Relaxed structures: Sb(0001) on Ti-ended Ti3SiC2(0001) (312 MAX structure)

The metal film is strained to fit the substrate, and the learned potential PET-MAD placed it. DFT then relaxed the substrate's upper half and the film's two nearest planes, with the rest of the film rigid.

The strained film alone (42 Sb atoms), relaxed in r2SCAN+rVV10:
42
Lattice="7.6538 7.9541 0 -10.7154 2.6514 0 0 0 38.4616" pbc="T T F"
Sb -7.488 2.76 23.559
Sb -3.336 3.137 23.57
Sb 0.82 3.516 23.564
Sb -5.744 6.548 23.56
Sb -1.584 6.922 23.565
Sb 2.57 7.305 23.559
Sb 6.723 7.684 23.561
Sb 1.039 1.116 25.133
Sb -5.525 4.149 25.136
Sb -1.365 4.528 25.143
Sb 2.788 4.906 25.133
Sb -3.772 7.935 25.134
Sb 0.384 8.316 25.132
Sb 4.54 8.69 25.135
Sb -5.303 1.748 27.634
Sb -1.148 2.127 27.634
Sb -7.708 5.157 27.634
Sb -3.553 5.536 27.634
Sb 0.602 5.915 27.634
Sb 4.756 6.293 27.634
Sb -1.804 9.323 27.634
Sb -7.49 2.758 29.144
Sb -3.335 3.137 29.144
Sb 0.82 3.516 29.144
Sb -5.74 6.546 29.144
Sb -1.585 6.925 29.144
Sb 2.57 7.303 29.144
Sb 6.725 7.682 29.144
Sb 1.039 1.117 31.415
Sb -5.522 4.147 31.415
Sb -1.367 4.526 31.415
Sb 2.788 4.904 31.415
Sb -3.772 7.935 31.415
Sb 0.383 8.313 31.415
Sb 4.538 8.692 31.415
Sb -5.303 1.748 32.925
Sb -1.148 2.127 32.925
Sb -7.708 5.157 32.925
Sb -3.553 5.536 32.925
Sb 0.602 5.915 32.925
Sb 4.756 6.293 32.925
Sb -1.804 9.323 32.925

The substrate's slab alone (52 C, 26 Si and 78 Ti atoms), relaxed in r2SCAN+rVV10:
156
Lattice="7.6538 7.9541 0 -10.7154 2.6514 0 0 0 38.4616" pbc="T T F"
Si -7.655 2.65 5.5
Si -4.594 2.65 5.5
Si -1.532 2.65 5.5
Si 1.529 2.65 5.5
Si -6.125 5.301 5.5
Si -3.063 5.301 5.5
Si -0.002 5.301 5.5
Si 3.06 5.301 5.5
Si -4.594 7.952 5.5
Si -1.532 7.952 5.5
Si 1.529 7.952 5.5
Si 4.591 7.952 5.5
Si 7.652 7.952 5.5
Ti -1.531 0.884 7.644
Ti -9.185 3.535 7.644
Ti -6.123 3.535 7.644
Ti -3.062 3.535 7.644
Ti 0 3.535 7.644
Ti 3.061 3.535 7.644
Ti -4.593 6.186 7.644
Ti -1.531 6.186 7.644
Ti 1.531 6.186 7.644
Ti 4.592 6.186 7.644
Ti -3.062 8.838 7.644
Ti 0 8.838 7.644
Ti 3.061 8.838 7.644
C -6.123 1.767 8.748
C -3.062 1.767 8.748
C 0 1.767 8.748
C -7.654 4.419 8.748
C -4.592 4.419 8.748
C -1.531 4.419 8.748
C 1.531 4.419 8.748
C -6.123 7.07 8.748
C -3.062 7.07 8.748
C 0 7.07 8.748
C 3.061 7.07 8.748
C 6.123 7.07 8.748
C -1.531 9.721 8.748
Ti 0 0 10.032
Ti -7.654 2.651 10.032
Ti -4.592 2.651 10.032
Ti -1.531 2.651 10.032
Ti 1.531 2.651 10.032
Ti -6.123 5.303 10.032
Ti -3.061 5.303 10.032
Ti 0 5.303 10.032
Ti 3.062 5.303 10.032
Ti -4.592 7.954 10.032
Ti -1.531 7.954 10.032
Ti 1.531 7.954 10.032
Ti 4.592 7.954 10.032
C -1.531 0.884 11.312
C -9.185 3.535 11.312
C -6.123 3.535 11.312
C -3.062 3.535 11.312
C 0 3.535 11.312
C 3.061 3.535 11.312
C -4.592 6.186 11.312
C -1.531 6.186 11.312
C 1.531 6.186 11.312
C 4.592 6.186 11.312
C -3.062 8.838 11.312
C 0 8.838 11.312
C 3.061 8.838 11.312
Ti -6.123 1.768 12.421
Ti -3.062 1.768 12.421
Ti 0 1.768 12.421
Ti -7.654 4.419 12.421
Ti -4.592 4.419 12.421
Ti -1.531 4.419 12.421
Ti 1.531 4.419 12.421
Ti -6.123 7.07 12.421
Ti -3.062 7.07 12.421
Ti 0 7.07 12.421
Ti 3.062 7.07 12.421
Ti 6.123 7.07 12.421
Ti -1.531 9.722 12.421
Si 0 0 14.446
Si -7.654 2.651 14.446
Si -4.592 2.651 14.446
Si -1.531 2.651 14.446
Si 1.531 2.651 14.446
Si -6.123 5.303 14.446
Si -3.062 5.303 14.446
Si 0 5.303 14.446
Si 3.062 5.303 14.446
Si -4.592 7.954 14.446
Si -1.531 7.954 14.446
Si 1.531 7.954 14.446
Si 4.592 7.954 14.446
Ti -6.123 1.767 16.487
Ti -3.061 1.767 16.487
Ti 0 1.767 16.487
Ti -7.654 4.418 16.487
Ti -4.592 4.418 16.487
Ti -1.531 4.418 16.487
Ti 1.531 4.418 16.487
Ti -6.123 7.07 16.487
Ti -3.061 7.07 16.487
Ti 0 7.07 16.487
Ti 3.062 7.07 16.487
Ti 6.123 7.07 16.487
Ti -1.531 9.721 16.487
C -1.53 0.883 17.59
C -9.184 3.534 17.59
C -6.123 3.534 17.59
C -3.061 3.534 17.59
C 0 3.534 17.59
C 3.062 3.534 17.59
C -4.592 6.186 17.59
C -1.53 6.186 17.59
C 1.531 6.186 17.59
C 4.593 6.186 17.59
C -3.061 8.837 17.59
C 0 8.837 17.59
C 3.062 8.837 17.59
Ti -10.715 2.651 18.853
Ti -7.653 2.651 18.853
Ti -4.592 2.651 18.853
Ti -1.53 2.651 18.853
Ti 1.532 2.651 18.853
Ti -6.122 5.302 18.853
Ti -3.061 5.302 18.853
Ti 0.001 5.302 18.853
Ti 3.062 5.302 18.853
Ti -4.592 7.953 18.853
Ti -1.53 7.953 18.853
Ti 1.532 7.953 18.853
Ti 4.593 7.953 18.853
C -6.122 1.767 20.187
C -3.061 1.767 20.187
C 0.001 1.767 20.187
C -7.653 4.418 20.187
C -4.591 4.418 20.187
C -1.53 4.418 20.187
C 1.532 4.418 20.187
C -6.122 7.069 20.187
C -3.061 7.069 20.187
C 0.001 7.069 20.187
C 3.063 7.069 20.187
C 6.124 7.069 20.187
C -1.53 9.721 20.187
Ti -1.53 0.883 21.218
Ti -9.184 3.534 21.218
Ti -6.122 3.534 21.218
Ti -3.06 3.534 21.218
Ti 0.001 3.534 21.218
Ti 3.063 3.534 21.218
Ti -4.591 6.186 21.218
Ti -1.53 6.186 21.218
Ti 1.532 6.186 21.218
Ti 4.593 6.186 21.218
Ti -3.06 8.837 21.218
Ti 0.001 8.837 21.218
Ti 3.063 8.837 21.218

The strained film alone (42 Sb atoms), relaxed in r2SCAN+rVV10:
42
Lattice="7.6538 7.9541 0 -10.7154 2.6514 0 0 0 38.4616" pbc="T T F"
Sb -7.499 2.758 23.028
Sb -3.344 3.137 23.028
Sb 0.811 3.516 23.028
Sb -5.75 6.546 23.028
Sb -1.595 6.925 23.028
Sb 2.56 7.303 23.028
Sb 6.715 7.682 23.028
Sb 1.035 1.117 24.613
Sb -5.525 4.147 24.613
Sb -1.371 4.526 24.613
Sb 2.784 4.904 24.613
Sb -3.776 7.935 24.613
Sb 0.379 8.313 24.613
Sb 4.534 8.692 24.613
Sb -5.306 1.746 27.247
Sb -1.151 2.124 27.247
Sb -7.711 5.155 27.247
Sb -3.556 5.533 27.247
Sb 0.599 5.912 27.247
Sb 4.754 6.291 27.247
Sb -1.807 9.321 27.247
Sb -7.492 2.756 28.758
Sb -3.337 3.135 28.758
Sb 0.817 3.513 28.758
Sb -5.743 6.543 28.758
Sb -1.588 6.922 28.758
Sb 2.567 7.301 28.758
Sb 6.722 7.68 28.758
Sb 1.036 1.114 31.029
Sb -5.524 4.145 31.029
Sb -1.369 4.523 31.029
Sb 2.786 4.902 31.029
Sb -3.775 7.932 31.029
Sb 0.38 8.311 31.029
Sb 4.535 8.69 31.029
Sb -5.306 1.746 32.539
Sb -1.151 2.124 32.539
Sb -7.711 5.155 32.539
Sb -3.556 5.533 32.539
Sb 0.599 5.912 32.539
Sb 4.754 6.291 32.539
Sb -1.807 9.321 32.539
